Relaxed crystal structures

Ni3ZnSi2 (P1), relaxed in r2SCAN:
{"group": "P1", "cell": {"a": 4.479, "b": 4.488, "c": 13.474, "alpha": 88.58, "beta": 89.46, "gamma": 89.33}, "sites": [["Ni", "1a", 0, 0, 0], ["Ni", "1a", 0.005, 0.9863, 0.3258], ["Ni", "1a", 0.0072, 0.981, 0.6524], ["Ni", "1a", 0.2763, 0.4932, 0.0709], ["Ni", "1a", 0.2845, 0.4828, 0.4012], ["Ni", "1a", 0.2888, 0.4594, 0.7303], ["Ni", "1a", 0.4933, 0.7594, 0.9078], ["Ni", "1a", 0.5061, 0.7643, 0.2348], ["Ni", "1a", 0.5125, 0.7542, 0.5673], ["Ni", "1a", 0.7847, 0.2895, 0.8363], ["Ni", "1a", 0.8044, 0.295, 0.1687], ["Ni", "1a", 0.8096, 0.2862, 0.4993], ["Zn", "1a", 0.5, 0.9771, 0.3987], ["Zn", "1a", 0.4959, 0.9883, 0.0659], ["Zn", "1a", 0.5009, 0.9537, 0.7351], ["Zn", "1a", 0.9945, 0.7954, 0.8317], ["Si", "1a", 0.2999, 0.2782, 0.8964], ["Si", "1a", 0.3127, 0.2829, 0.2317], ["Si", "1a", 0.3213, 0.2741, 0.5646], ["Si", "1a", 0.801, 0.4777, 0.3366], ["Si", "1a", 0.8028, 0.4853, 0.0016], ["Si", "1a", 0.806, 0.4693, 0.6728], ["Si", "1a", 0.9952, 0.801, 0.1661], ["Si", "1a", 1.0003, 0.7888, 0.4977]]}

MgNi4Zn8 (I4/mmm), relaxed in r2SCAN:
{"group": "I4/mmm", "cell": {"a": 8.324, "c": 5.019}, "sites": [["Mg", "2a", 0, 0, 0], ["Ni", "8f", 0.25, 0.25, 0.25], ["Zn", "8i", 0.3311, 0, 0], ["Zn", "8j", 0.2763, 0.5, 0]]}

Ni5Zn2Sb (I4/mmm), relaxed in r2SCAN:
{"group": "I4/mmm", "cell": {"a": 3.724, "c": 13.932}, "sites": [["Ni", "2a", 0, 0, 0], ["Ni", "8g", 0, 0.5, 0.1295], ["Zn", "4e", 0, 0, 0.2465], ["Sb", "2b", 0, 0, 0.5]]}

Ni5Zn2Sb (Cmmm), relaxed in r2SCAN:
{"group": "Cmmm", "cell": {"a": 7.763, "b": 6.658, "c": 3.8}, "sites": [["Ni", "2a", 0, 0, 0], ["Ni", "4e", 0.25, 0.25, 0], ["Ni", "4j", 0, 0.2566, 0.5], ["Sb", "2b", 0.5, 0, 0], ["Zn", "4h", 0.2194, 0, 0.5]]}

YNi3ZnAl (P2/m), relaxed in r2SCAN:
{"group": "P2/m", "cell": {"a": 4.917, "b": 4.013, "c": 5.029, "beta": 118.62}, "sites": [["Y", "1a", 0, 0, 0], ["Ni", "1h", 0.5, 0.5, 0.5], ["Ni", "2m", 0.3265, 0, 0.6571], ["Zn", "1e", 0.5, 0.5, 0], ["Al", "1f", 0, 0.5, 0.5]]}

YNi3ZnAl (P-62m), relaxed in r2SCAN:
{"group": "P-62m", "cell": {"a": 8.844, "c": 3.877}, "sites": [["Y", "1a", 0, 0, 0], ["Y", "2d", "1/3", "2/3", 0.5], ["Ni", "6j", 0.1805, 0.3634, 0], ["Ni", "3f", 0.5005, 0, 0], ["Al", "3g", 0.3139, 0, 0.5], ["Zn", "3g", 0.6877, 0, 0.5]]}

HfNi12Zn3 (P4/mmm), relaxed in r2SCAN:
{"group": "P4/mmm", "cell": {"a": 3.6, "c": 14.099}, "sites": [["Hf", "1a", 0, 0, 0], ["Ni", "1c", 0.5, 0.5, 0], ["Ni", "1d", 0.5, 0.5, 0.5], ["Ni", "2h", 0.5, 0.5, 0.2558], ["Ni", "4i", 0, 0.5, 0.1345], ["Ni", "4i", 0, 0.5, 0.378], ["Zn", "1b", 0, 0, 0.5], ["Zn", "2g", 0, 0, 0.2569]]}

HfNi12Zn3 (Im-3m), relaxed in PBEsol:
{"group": "Im-3m", "cell": {"a": 7.123}, "sites": [["Hf", "2a", 0, 0, 0], ["Zn", "6b", 0, 0.5, 0.5], ["Ni", "24h", 0, 0.2548, 0.2548]]}
